Relaxed structures from a DFT study of interstitial Li at the intrinsic stacking fault on (111) in ZnTe (F-43m)

They can include metastable forms and reference structures, such as a clean host or a free molecule. Learned potentials proposed many of the starting structures, and made any amorphous part.

A guest at one site (LiTe96Zn96, charge +1), relaxed in r2SCAN:
193
Lattice="12.9704 -7.4884 0 0 14.9769 0 0 0 28.2747" pbc="T T T"
Te 10.806 -3.745 2.622
Te 4.322 -0.016 2.617
Te 8.649 -0.003 2.622
Te 12.969 0.001 2.623
Te 10.809 3.743 2.623
Te 2.146 3.752 2.618
Te 6.498 3.752 2.618
Te 4.323 7.492 2.623
Te 8.647 7.489 2.623
Te 12.966 7.486 2.622
Te 2.16 11.231 2.623
Te 6.485 11.231 2.622
Zn 4.322 2.496 3.377
Zn 8.646 -4.993 3.5
Zn 12.961 -4.999 3.496
Zn 6.494 -1.252 3.495
Zn 10.811 -1.25 3.498
Zn 8.655 2.489 3.496
Zn 10.804 6.238 3.499
Zn 2.163 6.25 3.496
Zn 6.483 6.25 3.496
Zn 0 9.984 3.501
Zn 4.323 9.988 3.499
Zn 2.151 13.725 3.495
Te 4.322 2.496 6.104
Te 8.646 -4.993 6.154
Te 12.959 -4.987 6.152
Te 6.485 -1.26 6.151
Te 10.809 -1.249 6.152
Te 8.657 2.501 6.152
Te 2.151 6.247 6.153
Te 6.494 6.246 6.152
Te 10.807 6.239 6.153
Te -0.001 9.984 6.155
Te 4.323 9.985 6.153
Te 2.16 13.717 6.152
Zn 8.654 -2.499 7.033
Zn 12.965 -2.494 7.039
Zn 2.121 1.225 7.009
Zn 6.524 1.225 7.007
Zn 10.815 1.241 7.034
Zn 4.322 5.037 7.009
Zn 8.651 4.994 7.039
Zn 12.961 4.989 7.034
Zn 2.163 8.745 7.034
Zn 6.483 8.744 7.034
Zn 10.801 8.731 7.034
Zn 4.322 12.476 7.039
Li 4.323 2.496 8.805
Te 8.648 -2.51 9.684
Te 12.96 -2.49 9.687
Te 2.118 1.223 9.707
Te 6.528 1.222 9.706
Te 10.82 1.253 9.685
Te 4.324 5.042 9.708
Te 8.656 4.997 9.687
Te 12.969 4.979 9.685
Te 2.15 8.744 9.685
Te 6.496 8.744 9.685
Te 10.796 8.742 9.684
Te 4.323 12.469 9.687
Zn 6.487 -3.743 10.597
Zn 10.809 -3.747 10.598
Zn 8.744 -0.057 10.628
Zn 4.323 -0.045 10.616
Zn 10.808 3.742 10.598
Zn 2.123 3.767 10.616
Zn 6.523 3.765 10.617
Zn 12.872 7.432 10.628
Zn 0.002 7.489 10.599
Zn 8.644 7.488 10.598
Zn 4.323 7.602 10.629
Zn 2.159 11.235 10.599
Te 6.485 -3.744 13.242
Te 10.809 -3.745 13.243
Te 4.323 -0.003 13.249
Te 2.159 3.746 13.249
Te 6.487 3.745 13.25
Te 10.808 3.743 13.243
Te 0.001 7.489 13.243
Te 8.646 7.489 13.243
Te 2.161 11.233 13.243
Te 8.65 -0.002 13.255
Te 4.324 7.492 13.256
Te 12.967 7.487 13.255
Zn 10.802 -6.237 14.146
Zn 8.647 -2.504 14.146
Zn 12.963 -2.492 14.146
Zn 2.163 1.249 14.143
Zn 6.484 1.248 14.143
Zn 10.815 1.251 14.147
Zn 4.323 4.991 14.143
Zn 8.654 4.997 14.146
Zn 2.155 8.741 14.147
Zn 6.492 8.741 14.147
Zn -0.001 12.473 14.147
Zn 4.323 12.472 14.146
Te 10.808 -6.24 16.79
Te 4.324 -2.497 16.789
Te 8.647 -2.497 16.79
Te 2.161 1.248 16.786
Te 6.486 1.248 16.786
Te 10.81 1.249 16.79
Te 0 4.993 16.79
Te 4.324 4.993 16.787
Te 8.648 4.993 16.79
Te 2.161 8.737 16.791
Te 6.486 8.737 16.79
Te 0 12.48 16.79
Zn 6.486 -3.744 17.679
Zn 10.809 -3.744 17.679
Zn -0.001 0 17.677
Zn 4.324 -0.001 17.676
Zn 8.648 -0.001 17.677
Zn 2.161 3.745 17.677
Zn 6.486 3.745 17.677
Zn 10.809 3.744 17.68
Zn 0 7.489 17.68
Zn 4.324 7.49 17.678
Zn 8.647 7.489 17.68
Zn 2.162 11.233 17.68
Te 6.485 -3.744 20.318
Te 10.808 -3.744 20.318
Te 0 0 20.316
Te 4.323 0 20.316
Te 8.646 0 20.316
Te 2.162 3.744 20.316
Te 6.485 3.744 20.316
Te 10.809 3.744 20.319
Te 0 7.488 20.319
Te 4.323 7.488 20.317
Te 8.647 7.488 20.319
Te 2.162 11.233 20.319
Zn 8.647 -4.992 21.198
Zn 2.162 -1.248 21.197
Zn 6.485 -1.248 21.197
Zn 10.808 -1.248 21.197
Zn 0 2.496 21.197
Zn 4.323 2.496 21.197
Zn 8.647 2.496 21.197
Zn 2.162 6.24 21.198
Zn 6.485 6.24 21.198
Zn 10.809 6.241 21.198
Zn 0 9.985 21.199
Zn 4.323 9.984 21.198
Te 8.646 -4.992 23.843
Te 2.161 -1.248 23.843
Te 6.485 -1.248 23.842
Te 10.807 -1.248 23.843
Te 0 2.496 23.843
Te 4.323 2.496 23.843
Te 8.647 2.496 23.843
Te 2.162 6.24 23.843
Te 6.485 6.24 23.843
Te 10.809 6.241 23.843
Te 0 9.984 23.844
Te 4.323 9.984 23.843
Zn 10.808 -6.24 24.72
Zn 4.323 -2.497 24.717
Zn 8.646 -2.496 24.719
Zn 2.161 1.248 24.718
Zn 6.485 1.248 24.718
Zn 10.809 1.248 24.72
Zn -0.001 4.993 24.718
Zn 4.323 4.992 24.719
Zn 8.648 4.992 24.718
Zn 2.162 8.736 24.72
Zn 6.485 8.736 24.72
Zn 0 12.481 24.72
Te 10.807 -6.241 27.369
Te 8.646 -2.497 27.369
Te 12.967 -2.495 27.368
Te 2.16 1.248 27.369
Te 6.485 1.247 27.369
Te 10.808 1.248 27.37
Te 4.323 4.993 27.37
Te 8.649 4.993 27.368
Te 2.161 8.736 27.37
Te 6.485 8.736 27.37
Te -0.001 12.48 27.37
Te 4.323 12.477 27.367
Zn 6.485 -3.745 28.243
Zn 10.807 -3.745 28.243
Zn 4.323 -0.004 28.233
Zn 8.648 -0.001 28.242
Zn 2.158 3.746 28.234
Zn 6.488 3.746 28.234
Zn 10.809 3.743 28.244
Zn 0 7.489 28.244
Zn 4.323 7.49 28.243
Zn 8.646 7.489 28.244
Zn 12.968 7.488 28.242
Zn 2.16 11.232 28.244

A guest at one site (LiTe96Zn96, charge +1), relaxed in r2SCAN:
193
Lattice="12.9704 -7.4884 0 0 14.9769 0 0 0 28.2747" pbc="T T T"
Te 6.484 -3.743 2.619
Te 10.809 -3.745 2.619
Te 4.323 0 2.621
Te 8.647 -0.001 2.623
Te 2.161 3.744 2.621
Te 6.485 3.744 2.621
Te 10.807 3.744 2.619
Te 0 7.487 2.619
Te 4.323 7.489 2.623
Te 8.646 7.487 2.619
Te 12.969 7.488 2.623
Te 2.162 11.234 2.619
Zn 8.646 -4.992 3.492
Zn 2.161 -1.248 3.498
Zn 6.485 -1.248 3.498
Zn 10.81 -1.249 3.498
Zn 0 2.496 3.498
Zn 4.323 2.496 3.497
Zn 8.646 2.496 3.498
Zn 2.161 6.24 3.498
Zn 6.484 6.24 3.498
Zn 10.806 6.239 3.498
Zn -0.001 9.984 3.492
Zn 4.323 9.987 3.498
Te 8.646 -4.992 6.142
Te 10.812 -1.251 6.15
Te 2.161 -1.248 6.15
Te 6.485 -1.248 6.15
Te -0.001 2.496 6.15
Te 4.323 2.496 6.15
Te 8.647 2.496 6.15
Te 2.161 6.241 6.15
Te 6.484 6.241 6.15
Te 10.804 6.238 6.15
Te -0.001 9.984 6.142
Te 4.323 9.989 6.15
Zn 4.323 -2.492 7.027
Zn 8.649 -2.498 7.017
Zn 2.161 1.248 7.019
Zn 6.485 1.248 7.019
Zn 10.811 1.247 7.017
Zn 0.003 4.99 7.027
Zn 4.323 4.993 7.019
Zn 8.643 4.99 7.027
Zn 12.968 4.99 7.017
Zn 2.16 8.739 7.017
Zn 6.485 8.739 7.017
Zn 10.805 8.736 7.017
Te 4.323 -2.49 9.685
Te 8.65 -2.502 9.671
Te 2.158 1.246 9.679
Te 6.487 1.246 9.679
Te 10.815 1.248 9.671
Te 0.005 4.989 9.685
Te 4.323 4.995 9.679
Te 8.641 4.989 9.685
Te 12.966 4.986 9.671
Te 2.158 8.742 9.671
Te 6.488 8.742 9.671
Te 10.801 8.736 9.671
Zn 4.323 0.008 10.549
Zn 8.656 -0.006 10.53
Zn 2.168 3.74 10.549
Zn 6.478 3.74 10.549
Zn 4.323 7.499 10.53
Zn 12.96 7.483 10.53
Zn 6.486 -3.741 10.556
Zn 10.81 -3.748 10.556
Zn 10.806 3.741 10.556
Zn 0.003 7.488 10.556
Zn 8.643 7.488 10.556
Zn 2.16 11.236 10.556
Te 10.818 -3.751 13.22
Te 6.485 -3.733 13.22
Te 4.323 0.013 13.239
Te 8.695 -0.028 13.2
Te 2.172 3.738 13.239
Te 6.473 3.737 13.239
Te 10.798 3.738 13.22
Te 0.01 7.483 13.22
Te 4.323 7.544 13.2
Te 8.636 7.483 13.22
Te 12.921 7.46 13.2
Te 2.161 11.244 13.22
Zn 8.655 -2.518 14.12
Zn 12.962 -2.492 14.134
Zn 2.064 1.192 14.08
Zn 6.581 1.192 14.08
Zn 10.831 1.251 14.12
Zn 8.653 4.996 14.134
Zn 12.961 4.971 14.12
Zn 4.323 5.104 14.08
Zn 10.785 8.739 14.12
Zn 2.147 8.755 14.12
Zn 6.498 8.755 14.12
Zn 4.323 12.472 14.134
Li 4.323 2.496 15.234
Te 10.802 -6.235 16.772
Te 8.645 -2.505 16.772
Te 12.962 -2.492 16.781
Te 2.152 1.243 16.774
Te 6.494 1.243 16.774
Te 10.814 1.254 16.772
Te 4.323 5.003 16.774
Te 8.654 4.997 16.781
Te 2.153 8.739 16.772
Te 6.493 8.739 16.772
Te 0.001 12.472 16.772
Te 4.323 12.472 16.781
Zn 10.806 -3.745 17.681
Zn 4.323 -0.029 17.69
Zn 8.701 -0.032 17.685
Zn 12.969 0.002 17.681
Zn 10.811 3.744 17.681
Zn 2.136 3.759 17.69
Zn 6.51 3.759 17.69
Zn 8.647 7.491 17.681
Zn 12.915 7.457 17.685
Zn 4.323 7.552 17.685
Zn 2.16 11.231 17.681
Zn 6.486 11.231 17.681
Te 10.805 -3.743 20.315
Te 0.004 0.002 20.312
Te 4.323 0.001 20.316
Te 8.642 0.002 20.312
Te 12.967 0.002 20.315
Te 2.162 3.743 20.316
Te 6.484 3.743 20.316
Te 10.811 3.745 20.315
Te 4.323 7.483 20.312
Te 8.649 7.49 20.315
Te 2.161 11.229 20.315
Te 6.485 11.229 20.315
Zn 8.646 -4.992 21.206
Zn 12.965 -4.989 21.202
Zn 6.484 -1.255 21.202
Zn 10.807 -1.248 21.202
Zn 4.323 2.496 21.207
Zn 8.652 2.499 21.202
Zn 2.156 6.243 21.202
Zn 6.49 6.243 21.202
Zn 10.809 6.241 21.202
Zn -0.001 9.984 21.206
Zn 4.323 9.983 21.202
Zn 2.162 13.722 21.202
Te 8.646 -4.993 23.844
Te 2.161 -1.248 23.84
Te 6.485 -1.248 23.84
Te 10.806 -1.247 23.84
Te 0 2.496 23.84
Te 4.323 2.496 23.843
Te 8.646 2.496 23.84
Te 2.161 6.24 23.84
Te 6.484 6.24 23.84
Te 10.81 6.241 23.84
Te -0.001 9.984 23.844
Te 4.323 9.983 23.84
Zn 10.808 -6.24 24.726
Zn 4.323 -2.497 24.724
Zn 8.646 -2.496 24.726
Zn 12.969 -2.496 24.724
Zn 2.16 1.247 24.726
Zn 6.486 1.247 24.726
Zn 10.808 1.248 24.726
Zn 4.323 4.993 24.726
Zn 8.647 4.993 24.724
Zn 2.161 8.736 24.726
Zn 6.485 8.736 24.726
Zn 0 12.481 24.726
Te 10.808 -6.241 27.369
Te 4.323 -2.496 27.366
Te 8.646 -2.496 27.369
Te 2.161 1.248 27.368
Te 6.485 1.248 27.368
Te 10.808 1.248 27.369
Te 0 4.992 27.366
Te 4.323 4.993 27.368
Te 8.646 4.992 27.366
Te 2.162 8.736 27.369
Te 6.484 8.736 27.369
Te -0.001 12.481 27.369
Zn 6.484 -3.744 28.247
Zn 10.809 -3.744 28.247
Zn 4.323 0 28.248
Zn 2.161 3.744 28.248
Zn 6.485 3.744 28.248
Zn 10.808 3.744 28.247
Zn 0 7.488 28.247
Zn 8.646 7.488 28.247
Zn 2.162 11.233 28.247
Zn -0.001 0 28.25
Zn 8.647 0 28.25
Zn 4.323 7.489 28.25

A guest at one site (LiTe96Zn96, charge +1), relaxed in r2SCAN:
193
Lattice="12.9704 -7.4884 0 0 14.9769 0 0 0 28.2747" pbc="T T T"
Te 10.814 -3.75 2.629
Te 6.49 -3.747 2.628
Te 0.003 -0.001 2.629
Te 4.331 -0.001 2.629
Te 8.647 0 2.621
Te 2.167 3.741 2.616
Te 6.489 3.738 2.629
Te 10.814 3.741 2.628
Te 0.008 7.486 2.629
Te 4.326 7.486 2.629
Te 8.657 7.488 2.621
Te 2.167 11.223 2.621
Zn 6.492 -1.254 3.503
Zn 10.81 -1.249 3.475
Zn 0.012 2.497 3.486
Zn 4.322 2.497 3.487
Zn 8.655 2.492 3.503
Zn 2.167 6.23 3.486
Zn 6.494 6.239 3.476
Zn 10.812 6.235 3.503
Zn 0.004 9.984 3.503
Zn 4.33 9.984 3.503
Zn 8.649 9.981 3.503
Zn 2.167 13.721 3.476
Te 10.76 -1.22 6.136
Te 6.545 6.268 6.136
Te 2.167 13.663 6.136
Te 8.66 -4.989 6.158
Te 6.481 -1.247 6.157
Te 0.013 2.497 6.167
Te 4.32 2.498 6.167
Te 8.644 2.499 6.157
Te 2.167 6.228 6.167
Te 10.824 6.241 6.157
Te 0.004 9.971 6.157
Te 4.33 9.971 6.157
Zn 12.869 -2.438 7.004
Zn 2.167 1.122 7.004
Zn 4.435 5.051 7.003
Zn 8.628 -2.504 7.056
Zn 6.502 1.238 7.062
Zn 10.806 1.268 7.056
Zn 8.677 4.984 7.056
Zn 12.96 4.971 7.056
Zn 2.167 8.748 7.062
Zn 10.801 8.726 7.062
Zn 6.498 8.756 7.056
Zn 4.345 12.459 7.056
Li 2.167 3.741 7.938
Te 4.328 -2.498 9.696
Te 8.653 -2.5 9.696
Te 6.499 1.24 9.698
Te 10.815 1.244 9.696
Te 2.167 1.252 9.688
Te 0.011 4.985 9.688
Te 4.322 4.985 9.688
Te 8.65 4.988 9.696
Te 2.167 8.744 9.698
Te 6.489 8.732 9.696
Te 10.805 8.728 9.698
Te 0.005 12.479 9.696
Zn 10.798 -3.764 10.593
Zn 6.49 -3.748 10.596
Zn 4.35 -0.008 10.593
Zn 8.662 -0.009 10.599
Zn 6.505 3.725 10.593
Zn 10.814 3.741 10.596
Zn 0.011 7.507 10.593
Zn 4.322 7.506 10.593
Zn 8.642 7.48 10.599
Zn 12.954 7.48 10.593
Zn 2.167 11.241 10.599
Zn 2.166 3.741 10.719
Te 6.49 -3.748 13.242
Te 10.813 -3.747 13.238
Te 0.005 -0.004 13.238
Te 4.328 -0.004 13.238
Te 8.651 -0.003 13.244
Te 6.491 3.741 13.238
Te 10.814 3.741 13.242
Te 0.004 7.485 13.238
Te 4.329 7.485 13.238
Te 8.652 7.485 13.244
Te 2.167 11.229 13.244
Te 2.167 3.741 13.306
Zn 10.814 -6.244 14.14
Zn 8.649 -2.499 14.14
Zn 6.49 1.245 14.14
Zn 10.811 1.246 14.14
Zn 8.654 4.99 14.14
Zn 2.167 8.733 14.14
Zn 6.492 8.735 14.14
Zn 0.004 12.475 14.14
Zn 4.329 12.475 14.14
Zn 12.952 -2.486 14.154
Zn 2.167 1.218 14.154
Zn 4.351 5.002 14.154
Te 10.814 -6.244 16.786
Te 4.329 -2.499 16.786
Te 8.652 -2.5 16.786
Te 2.167 1.241 16.796
Te 6.49 1.245 16.786
Te 10.814 1.245 16.786
Te 0.002 4.991 16.795
Te 4.332 4.991 16.796
Te 8.652 4.988 16.786
Te 2.167 8.733 16.786
Te 6.49 8.733 16.786
Te 0.005 12.478 16.786
Zn 6.491 -3.748 17.675
Zn 10.81 -3.749 17.68
Zn 4.332 -0.006 17.68
Zn 8.653 -0.004 17.675
Zn 2.167 3.741 17.676
Zn 6.495 3.739 17.68
Zn 10.814 3.741 17.675
Zn 0.005 7.489 17.68
Zn 4.329 7.489 17.68
Zn 8.652 7.485 17.675
Zn 2.167 11.23 17.675
Zn 0.002 14.971 17.68
Te 6.49 -3.748 20.317
Te 10.813 -3.748 20.32
Te 4.33 -0.004 20.32
Te 8.652 -0.003 20.316
Te 2.167 3.741 20.317
Te 6.491 3.74 20.32
Te 10.814 3.741 20.317
Te 0.005 7.486 20.32
Te 4.329 7.486 20.32
Te 8.652 7.485 20.316
Te 2.167 11.229 20.316
Te 0.004 14.973 20.32
Zn 2.167 -1.252 21.197
Zn 6.492 -1.252 21.198
Zn 10.813 -1.251 21.197
Zn 0.005 2.493 21.197
Zn 4.329 2.493 21.197
Zn 8.654 2.492 21.198
Zn 2.167 6.237 21.197
Zn 6.491 6.237 21.197
Zn 10.813 6.236 21.198
Zn 0.005 9.983 21.198
Zn 4.329 9.983 21.198
Zn 8.651 9.98 21.198
Te 8.651 -4.996 23.845
Te 2.167 -1.252 23.845
Te 6.491 -1.252 23.845
Te 10.813 -1.251 23.845
Te 0.006 2.493 23.844
Te 4.328 2.493 23.844
Te 8.653 2.492 23.845
Te 2.167 6.237 23.844
Te 6.491 6.237 23.845
Te 10.813 6.236 23.845
Te 0.005 9.982 23.845
Te 4.329 9.982 23.845
Zn 10.814 -6.244 24.718
Zn 4.329 -2.498 24.722
Zn 8.653 -2.5 24.722
Zn 2.167 1.244 24.719
Zn 6.49 1.245 24.718
Zn 10.815 1.245 24.722
Zn 0.005 4.989 24.719
Zn 4.33 4.989 24.719
Zn 8.652 4.988 24.722
Zn 2.167 8.733 24.718
Zn 6.489 8.733 24.722
Zn 0.005 12.478 24.722
Te 10.814 -6.243 27.37
Te 4.329 -2.498 27.374
Te 8.653 -2.501 27.374
Te 2.167 1.243 27.371
Te 6.49 1.245 27.37
Te 10.815 1.245 27.374
Te 0.004 4.99 27.371
Te 4.33 4.99 27.371
Te 8.651 4.988 27.374
Te 2.167 8.733 27.37
Te 6.489 8.733 27.374
Te 0.005 12.479 27.374
Zn 6.49 -3.748 28.247
Zn 10.815 -3.749 28.245
Zn 0.004 -0.001 28.245
Zn 4.33 -0.001 28.245
Zn 8.651 -0.003 28.241
Zn 2.167 3.741 28.231
Zn 6.489 3.739 28.245
Zn 10.814 3.741 28.247
Zn 0.007 7.485 28.245
Zn 4.327 7.485 28.245
Zn 8.653 7.486 28.241
Zn 2.167 11.228 28.241

A guest at one site (LiTe96Zn96, charge +1), relaxed in r2SCAN:
193
Lattice="12.9704 -7.4884 0 0 14.9769 0 0 0 28.2747" pbc="T T T"
Te 6.485 -3.745 2.623
Te 10.807 -3.745 2.623
Te 4.323 0 2.625
Te 8.647 -0.001 2.627
Te 2.161 3.744 2.625
Te 6.484 3.744 2.625
Te 10.808 3.744 2.623
Te -0.001 7.489 2.623
Te 4.323 7.49 2.627
Te 8.646 7.489 2.623
Te 12.968 7.488 2.627
Te 2.16 11.232 2.623
Zn 8.646 -4.992 3.505
Zn 12.969 -4.992 3.504
Zn 2.161 -1.249 3.504
Zn 6.485 -1.249 3.504
Zn 10.809 -1.249 3.505
Zn 4.323 2.496 3.505
Zn 8.647 2.496 3.504
Zn 2.161 6.241 3.504
Zn 6.485 6.241 3.504
Zn 10.806 6.239 3.505
Zn -0.001 9.984 3.505
Zn 4.323 9.986 3.505
Te 8.646 -4.992 6.152
Te 2.161 -1.248 6.151
Te 6.484 -1.248 6.151
Te 10.809 -1.249 6.151
Te -0.001 2.496 6.151
Te 4.323 2.496 6.152
Te 8.646 2.496 6.151
Te 2.161 6.24 6.151
Te 6.484 6.24 6.151
Te 10.807 6.24 6.151
Te -0.001 9.985 6.152
Te 4.323 9.986 6.151
Zn 10.809 -6.241 7.027
Zn 4.323 -2.496 7.028
Zn 8.646 -2.495 7.027
Zn 2.161 1.248 7.027
Zn 6.485 1.248 7.027
Zn 10.807 1.247 7.027
Zn 0 4.992 7.028
Zn 4.323 4.993 7.027
Zn 8.646 4.992 7.028
Zn 2.162 8.736 7.027
Zn 6.484 8.736 7.027
Zn -0.001 12.482 7.027
Te 10.81 -6.241 9.678
Te 4.323 -2.497 9.679
Te 8.645 -2.494 9.678
Te 12.969 -2.496 9.679
Te 2.161 1.248 9.679
Te 6.484 1.248 9.679
Te 10.805 1.247 9.678
Te 4.323 4.992 9.679
Te 8.647 4.993 9.679
Te 2.163 8.735 9.678
Te 6.483 8.735 9.678
Te 0 12.483 9.678
Zn 6.486 -3.746 10.553
Zn 10.806 -3.745 10.553
Zn 0.001 0.001 10.561
Zn 4.323 0 10.552
Zn 8.645 0.001 10.561
Zn 12.969 0.002 10.553
Zn 2.161 3.744 10.552
Zn 6.485 3.744 10.552
Zn 10.81 3.744 10.553
Zn 4.323 7.487 10.561
Zn 8.647 7.491 10.553
Zn 2.16 11.231 10.553
Te 10.801 -3.745 13.216
Te 0.003 0.002 13.23
Te 4.323 -0.004 13.223
Te 8.642 0.002 13.23
Te 12.966 0.006 13.216
Te 2.157 3.746 13.223
Te 6.488 3.746 13.223
Te 10.814 3.744 13.216
Te 4.323 7.484 13.23
Te 8.649 7.494 13.216
Te 2.157 11.227 13.216
Te 6.488 11.227 13.216
Zn 10.809 -6.237 14.107
Zn 8.642 -2.497 14.107
Zn 12.959 -2.49 14.08
Zn 2.167 1.252 14.092
Zn 6.478 1.252 14.092
Zn 10.806 1.251 14.107
Zn 4.322 4.984 14.092
Zn 8.656 4.998 14.08
Zn 2.159 8.734 14.107
Zn 6.486 8.734 14.107
Zn 0.002 12.48 14.107
Zn 4.322 12.469 14.08
Te 12.915 -2.464 16.749
Te 8.701 5.024 16.749
Te 4.323 12.417 16.748
Te 10.816 -6.233 16.769
Te 8.636 -2.493 16.769
Te 2.169 1.253 16.78
Te 6.476 1.253 16.78
Te 10.8 1.255 16.769
Te 4.323 4.983 16.78
Te 2.159 8.726 16.769
Te 6.487 8.726 16.769
Te 0.01 12.484 16.769
Zn 4.323 -0.125 17.621
Zn 2.053 3.807 17.621
Zn 6.593 3.807 17.621
Zn 10.783 -3.749 17.672
Zn 8.66 -0.008 17.678
Zn 12.962 0.024 17.672
Zn 10.833 3.739 17.672
Zn 4.323 7.504 17.678
Zn 8.655 7.512 17.672
Zn 12.957 7.481 17.678
Zn 2.145 11.214 17.672
Zn 6.501 11.214 17.672
Li 4.323 2.496 18.542
Te 6.484 -3.742 20.311
Te 10.809 -3.745 20.311
Te 4.323 0.007 20.303
Te 8.656 -0.006 20.312
Te 2.167 3.741 20.303
Te 6.478 3.741 20.303
Te 10.806 3.743 20.311
Te 0.001 7.487 20.311
Te 4.323 7.5 20.312
Te 8.644 7.487 20.311
Te 12.96 7.483 20.312
Te 2.161 11.235 20.311
Zn 8.646 -4.992 21.206
Zn 12.954 -5.01 21.203
Zn 6.507 -1.252 21.203
Zn 10.818 -1.254 21.209
Zn 8.661 2.479 21.203
Zn 10.797 6.234 21.209
Zn 2.168 6.262 21.203
Zn 6.477 6.262 21.203
Zn -0.001 9.985 21.206
Zn 4.323 9.997 21.209
Zn 2.138 13.724 21.203
Zn 4.323 2.496 21.325
Te 8.646 -4.992 23.843
Te 2.163 -1.25 23.839
Te 6.482 -1.25 23.839
Te 10.807 -1.248 23.845
Te -0.001 2.499 23.839
Te 8.646 2.499 23.839
Te 2.158 6.239 23.839
Te 6.487 6.239 23.839
Te 10.809 6.241 23.845
Te -0.001 9.984 23.843
Te 4.323 9.983 23.845
Te 4.323 2.496 23.907
Zn 10.806 -6.24 24.73
Zn 8.646 -2.498 24.73
Zn 12.966 -2.494 24.734
Zn 2.138 1.235 24.745
Zn 6.508 1.235 24.745
Zn 10.809 1.248 24.73
Zn 4.323 5.019 24.745
Zn 8.649 4.994 24.734
Zn 2.16 8.737 24.73
Zn 6.485 8.737 24.73
Zn -0.001 12.479 24.731
Zn 4.323 12.477 24.734
Te 10.808 -6.24 27.37
Te 4.323 -2.497 27.372
Te 8.645 -2.496 27.37
Te 12.969 -2.496 27.372
Te 2.158 1.246 27.38
Te 6.487 1.246 27.38
Te 10.807 1.248 27.37
Te 4.323 4.996 27.38
Te 8.646 4.992 27.372
Te 2.161 8.736 27.37
Te 6.484 8.736 27.37
Te 0 12.481 27.37
Zn 6.485 -3.745 28.255
Zn 10.807 -3.745 28.255
Zn 4.323 -0.003 28.258
Zn 8.65 -0.003 28.26
Zn 2.159 3.745 28.258
Zn 6.487 3.745 28.258
Zn 10.809 3.744 28.255
Zn -0.001 7.49 28.255
Zn 4.323 7.493 28.26
Zn 8.646 7.49 28.255
Zn 12.965 7.486 28.26
Zn 2.16 11.232 28.255
